Relaxed structures: P-4m2 AlInP2(100) [zincblende (110)] on I-42d CuInSe2(110)

2 cells of AlInP2(100) on 1 of CuInSe2(110), with [011] along [1-11]; the film is strained by +2.3% and +2.1% in the plane and −1.3% along its normal. The learned potential PET-MAD placed the film on the substrate, for up to three pairs of terminations. DFT then relaxed up to 6 Å on each side of the interface, with the rest of the substrate held and the rest of the film rigid, and the same atoms of each slab alone.

The interface (10 Al, 11 Cu, 21 In, 20 P and 22 Se atoms), relaxed in r2SCAN+rVV10:
84
Lattice="7.1032 0 0 -2.3901 6.689 0 0 0 53.76" pbc="T T F"
Se 2.552 0.927 6.635
Se 4.715 4.078 6.802
Cu 2.667 3.074 7.524
In -1.908 6.515 7.507
Cu 3.309 0.126 8.745
Se 1.193 4.343 8.848
In 5.916 3.265 8.949
Se 5.732 0.689 9.08
Se 2.285 0.762 10.848
In 2.359 3.377 10.972
Cu 4.705 6.684 10.955
Se 4.801 4.273 11.106
Se 5.988 0.937 12.896
In 3.552 0 13.02
Cu -1.195 3.345 13.02
Se 1.099 4.08 13.143
Se 4.65 4.08 14.942
In 0 0 15.065
Cu 2.357 3.345 15.065
Se 2.436 0.937 15.189
Se 1.241 4.282 16.988
Cu 3.552 0 17.111
In -1.195 3.345 17.111
Se 5.845 0.735 17.235
Se 2.294 0.735 19.033
Cu 0 0 19.157
In 2.357 3.345 19.157
Se 4.793 4.282 19.28
Se 5.988 0.937 21.079
In 3.552 0 21.203
Cu -1.195 3.345 21.203
Se 1.099 4.08 21.326
Se 4.652 4.086 23.128
In 0.01 0.012 23.237
Cu 2.367 3.323 23.227
Se 2.45 0.926 23.382
Se 1.252 4.296 25.126
Cu 3.551 0.014 25.338
In -1.168 3.335 25.268
Se 5.863 0.734 25.405
Se 2.337 0.768 27.292
In 2.244 3.381 27.361
Se 4.736 4.381 27.398
Cu -0.035 0.2 27.468
P 5.783 0.999 29.119
Al 3.571 0.134 29.305
P 0.968 4.386 29.275
Al 5.87 3.358 29.359
In 7.028 0.133 31.147
P 2.388 0.876 31.229
In 2.317 3.435 31.245
P 4.743 4.249 31.243
Al 3.505 0.111 33.193
P 5.74 1.031 33.175
Al 5.855 3.446 33.198
P 0.982 4.382 33.188
In 7.046 0.106 35.16
P 2.392 0.888 35.156
In 2.299 3.451 35.16
P 4.749 4.232 35.156
Al 3.489 0.103 37.131
P 5.723 1.029 37.134
Al 5.846 3.447 37.131
P 0.976 4.374 37.134
In 7.046 0.106 39.109
P 2.392 0.888 39.106
In 2.299 3.451 39.109
P 4.749 4.232 39.106
Al 3.489 0.103 41.081
P 5.723 1.029 41.084
Al 5.846 3.447 41.081
P 0.976 4.374 41.084
In 7.055 0.094 43.028
In 2.308 3.439 43.028
P 2.41 0.865 43.065
P 4.767 4.21 43.065
Al 3.512 0.091 45.081
P 5.744 1.02 45.055
Al 5.868 3.435 45.081
P 0.997 4.364 45.055
In 2.643 3.202 46.558
In -2.103 6.546 46.558
P 2.531 0.78 47.124
P 4.888 4.124 47.124

The strained slab of P-4m2 AlInP2(100) [zincblende (110)] alone (10 Al, 10 In and 20 P atoms), relaxed in r2SCAN+rVV10:
40
Lattice="7.1032 0 0 -2.3901 6.689 0 0 0 32" pbc="T T F"
P 5.805 0.981 6.956
P 1.058 4.326 6.956
Al -0.947 3.236 7.603
Al 1.409 6.581 7.603
In 7.045 0.115 9.026
In 2.298 3.46 9.026
P 2.375 0.901 9.171
P 4.732 4.246 9.171
Al 3.513 0.1 11.128
P 5.756 1.021 11.079
Al 5.869 3.445 11.128
P 1.009 4.365 11.079
In 7.046 0.106 13.08
P 2.392 0.888 13.076
In 2.299 3.451 13.08
P 4.749 4.232 13.076
Al 3.489 0.103 15.051
P 5.723 1.029 15.054
Al 5.846 3.447 15.051
P 0.976 4.374 15.054
In 7.046 0.106 17.029
P 2.392 0.888 17.025
In 2.299 3.451 17.029
P 4.749 4.232 17.025
Al 3.489 0.103 19
P 5.723 1.029 19.003
Al 5.846 3.447 19
P 0.976 4.374 19.003
In 7.055 0.094 20.947
In 2.308 3.439 20.947
P 2.41 0.865 20.985
P 4.767 4.21 20.985
Al 3.512 0.091 23
P 5.744 1.02 22.975
Al 5.868 3.435 23
P 0.997 4.364 22.975
In 2.643 3.202 24.478
In -2.103 6.546 24.478
P 2.531 0.78 25.044
P 4.888 4.124 25.044

The interface (10 Al, 11 Cu, 21 In, 20 P and 22 Se atoms), relaxed in r2SCAN+rVV10:
84
Lattice="7.1032 0 0 -2.3901 6.689 0 0 0 53.76" pbc="T T F"
Se 2.552 0.927 6.533
Se 4.715 4.078 6.7
Cu 2.667 3.074 7.421
In -1.908 6.515 7.404
Cu 3.309 0.126 8.642
Se 1.193 4.343 8.745
In 5.916 3.265 8.847
Se 5.732 0.689 8.977
Se 2.285 0.762 10.746
In 2.359 3.377 10.869
Cu 4.705 6.684 10.853
Se 4.801 4.273 11.004
Se 5.988 0.937 12.794
In 3.552 0 12.918
Cu -1.195 3.345 12.918
Se 1.099 4.08 13.041
Se 4.65 4.08 14.84
In 0 0 14.963
Cu 2.357 3.345 14.963
Se 2.436 0.937 15.087
Se 1.241 4.282 16.885
Cu 3.552 0 17.009
In -1.195 3.345 17.009
Se 5.845 0.735 17.132
Se 2.294 0.735 18.931
Cu 0 0 19.055
In 2.357 3.345 19.055
Se 4.793 4.282 19.178
Se 5.988 0.937 20.977
In 3.552 0 21.1
Cu -1.195 3.345 21.1
Se 1.099 4.08 21.224
Se 4.63 4.083 22.998
In 0 0.005 23.147
Cu 2.34 3.342 23.155
Se 2.435 0.938 23.261
In -1.183 3.317 25.117
Se 1.234 4.29 25.074
Cu 3.56 0.012 25.178
Se 5.853 0.729 25.327
Se 2.286 0.745 27.079
Se 4.695 4.363 27.204
In 2.241 3.332 27.293
Cu -0.048 0.155 27.393
P 5.965 0.799 29.226
In 3.547 0.1 29.306
In 5.852 3.296 29.381
P 1.119 4.23 29.376
Al 6.981 0.095 31.23
P 2.13 1.003 31.223
P 4.482 4.356 31.238
Al 2.263 3.408 31.292
In 3.448 0.083 33.214
P 5.895 0.853 33.228
In 5.801 3.415 33.223
P 1.139 4.206 33.24
Al 7 0.076 35.199
P 2.131 1.002 35.202
Al 2.254 3.42 35.199
P 4.487 4.347 35.202
In 3.453 0.079 37.177
P 5.903 0.861 37.174
In 5.81 3.424 37.177
P 1.156 4.205 37.174
Al 7 0.076 39.148
Al 2.254 3.42 39.148
P 2.131 1.002 39.151
P 4.487 4.347 39.151
In 3.453 0.079 41.127
P 5.903 0.861 41.123
In 5.81 3.424 41.127
P 1.156 4.205 41.123
Al 7.021 0.075 43.072
P 2.162 0.997 43.126
Al 2.274 3.42 43.072
P 4.518 4.341 43.126
P 5.885 0.875 45.032
P 1.138 4.22 45.032
In 3.452 0.087 45.177
In 5.808 3.431 45.177
Al 2.565 3.213 46.602
Al -2.181 6.557 46.602
P 2.217 0.956 47.249
P 4.574 4.3 47.249

The strained slab of P-4m2 AlInP2(100) [zincblende (110)] alone (10 Al, 10 In and 20 P atoms), relaxed in r2SCAN+rVV10:
40
Lattice="7.1032 0 0 -2.3901 6.689 0 0 0 32" pbc="T T F"
P 6.023 0.755 6.951
P 1.277 4.1 6.951
In -0.973 3.183 7.509
In 1.383 6.527 7.509
Al 6.994 0.073 8.993
P 2.131 0.997 9.021
Al 2.247 3.418 8.993
P 4.488 4.341 9.021
In 3.452 0.067 11.039
P 5.906 0.841 11.017
In 5.809 3.412 11.039
P 1.16 4.185 11.017
Al 6.993 0.074 12.996
P 2.123 1 12.999
Al 2.246 3.418 12.996
P 4.48 4.345 12.999
In 3.446 0.077 14.974
P 5.896 0.859 14.97
In 5.803 3.422 14.974
P 1.149 4.204 14.97
Al 6.993 0.074 16.945
P 2.123 1 16.948
Al 2.246 3.418 16.945
P 4.48 4.345 16.948
In 3.446 0.077 18.924
P 5.896 0.859 18.92
In 5.803 3.422 18.924
P 1.149 4.204 18.92
Al 7.014 0.074 20.869
P 2.155 0.995 20.923
Al 2.267 3.418 20.869
P 4.511 4.34 20.923
P 5.878 0.874 22.829
P 1.131 4.218 22.829
In 3.445 0.085 22.974
In 5.801 3.43 22.974
Al 2.558 3.211 24.398
Al -2.188 6.556 24.398
P 2.21 0.954 25.046
P 4.567 4.299 25.046
